Relaxed structures: In0.375Ga0.625As/In0.8125Al0.125Ga0.0625As0.0625P0.9375 on In0.375Ga0.625As(001)

Each layer is strained to the substrate's lattice, and an alloy is one quasirandom cell.

Bulk In0.8125Al0.125Ga0.0625As0.0625P0.9375, strained in its (001) plane (2 Al, 1 As, 1 Ga, 13 In and 15 P atoms), relaxed in r2SCAN+rVV10:
32
Lattice="8.2222 0 0 0 8.2222 0 0 0 11.6242" pbc="T T T"
In 4.128 0.018 0.684
In 8.206 0.022 0.699
In 4.126 4.097 0.686
Ga 8.204 4.097 0.694
P 1.956 4.105 2.05
P 6.263 4.118 2.077
P 2.053 8.218 2.164
P 6.17 8.211 2.192
In 2.055 2.086 3.588
In 6.168 2.089 3.594
In 2.016 6.125 3.632
In 6.201 6.127 3.638
P 4.111 2.065 5.06
P 4.118 6.158 5.087
As 0.001 2.155 5.179
P 8.209 6.061 5.204
In 4.137 0.016 6.569
In 4.132 4.097 6.564
Al 8.204 4.136 6.606
In 8.204 8.195 6.604
P 1.963 4.118 7.914
P 6.262 4.017 8.006
P 2.058 8.217 8.033
P 6.175 0.1 8.124
In 2.02 2.095 9.45
Al 6.201 2.095 9.449
In 2.022 6.128 9.457
In 6.197 6.133 9.453
P 4.212 2.071 10.779
P 8.121 2.159 10.896
P 4.11 6.159 10.869
P 8.22 6.068 10.985

A superlattice of the two layers (2 Al, 26 As, 17 Ga, 29 In and 22 P atoms), relaxed in r2SCAN:
96
Lattice="8.2222 0 0 0 8.2222 0 0 0 34.8906" pbc="T T T"
Ga 0.005 4.209 0.734
Ga 4.106 4.158 0.689
Ga 4.106 8.17 0.675
In 0.005 8.14 0.791
As 2.07 4.216 2.088
As 6.152 4.218 2.078
As 2.194 8.115 2.202
As 6.029 8.113 2.191
In 2.101 2.091 3.606
In 6.119 2.091 3.597
Ga 2.109 6.124 3.623
Ga 6.113 6.125 3.617
As 8.221 6.162 4.933
As 8.219 2.046 5.104
As 4.112 6.058 5.084
As 4.113 2.162 5.237
Ga 4.112 4.146 6.632
In 8.221 4.149 6.61
In 4.112 8.186 6.629
In 8.221 8.172 6.617
As 2.159 4.128 8.105
As 6.063 4.128 8.107
As 2.054 8.217 8.22
As 6.167 8.217 8.221
Ga 2.094 2.095 9.532
Ga 6.128 2.095 9.532
Ga 2.094 6.138 9.523
Ga 6.127 6.139 9.524
As -0.001 6.06 10.806
As 0 2.173 10.853
As 4.111 6.171 10.943
As 4.111 2.051 10.99
Ga 4.112 4.141 12.334
Ga 8.221 4.147 12.307
In 8.221 8.202 12.283
Ga 4.111 8.188 12.374
As 2.048 4.191 13.69
As 6.174 4.19 13.694
As 2.115 8.135 13.799
As 6.106 8.136 13.803
In 2.05 2.088 15.242
Ga 2.048 6.126 15.201
Ga 6.174 6.126 15.204
In 6.172 2.088 15.25
As 0.002 6.07 16.622
As 4.11 6.144 16.554
As 4.107 2.052 16.795
As 0.004 2.153 16.838
Ga 0.005 4.166 18.217
In 4.106 4.176 18.248
In 0.006 8.165 18.215
In 4.106 8.137 18.251
P 1.949 4.166 19.612
P 6.274 4.158 19.591
P 2.039 8.165 19.729
P 6.183 8.174 19.708
In 2.051 2.087 21.086
In 6.175 2.088 21.076
In 2.01 6.127 21.242
In 6.209 6.127 21.196
P 4.118 2.067 22.557
P 4.132 6.158 22.647
As 8.22 2.161 22.683
P 8.196 6.062 22.775
In 4.142 0.032 24.098
In 4.137 4.082 24.093
Al 8.202 4.125 24.141
In 8.202 8.214 24.131
P 1.963 4.111 25.44
P 6.265 4.01 25.537
P 2.057 8.219 25.556
P 6.179 0.104 25.653
In 2.013 2.091 26.974
Al 6.205 2.093 26.972
In 2.016 6.127 26.981
In 6.203 6.132 26.978
P 4.214 2.072 28.278
P 8.117 2.155 28.422
P 4.11 6.159 28.386
P 8.218 6.069 28.529
In 4.133 0.031 29.805
In 4.13 4.086 29.81
In 8.201 0.032 29.865
Ga 8.198 4.082 29.852
P 1.974 4.075 31.181
P 6.244 4.096 31.228
P 2.074 0.026 31.295
P 6.147 0.011 31.343
In 2.056 6.126 32.697
In 6.164 6.128 32.748
In 2.094 2.089 32.77
In 6.125 2.091 32.788
P 0.012 6.083 34.199
P 4.097 6.147 34.233
As 0.004 2.146 34.316
P 4.105 2.07 34.344
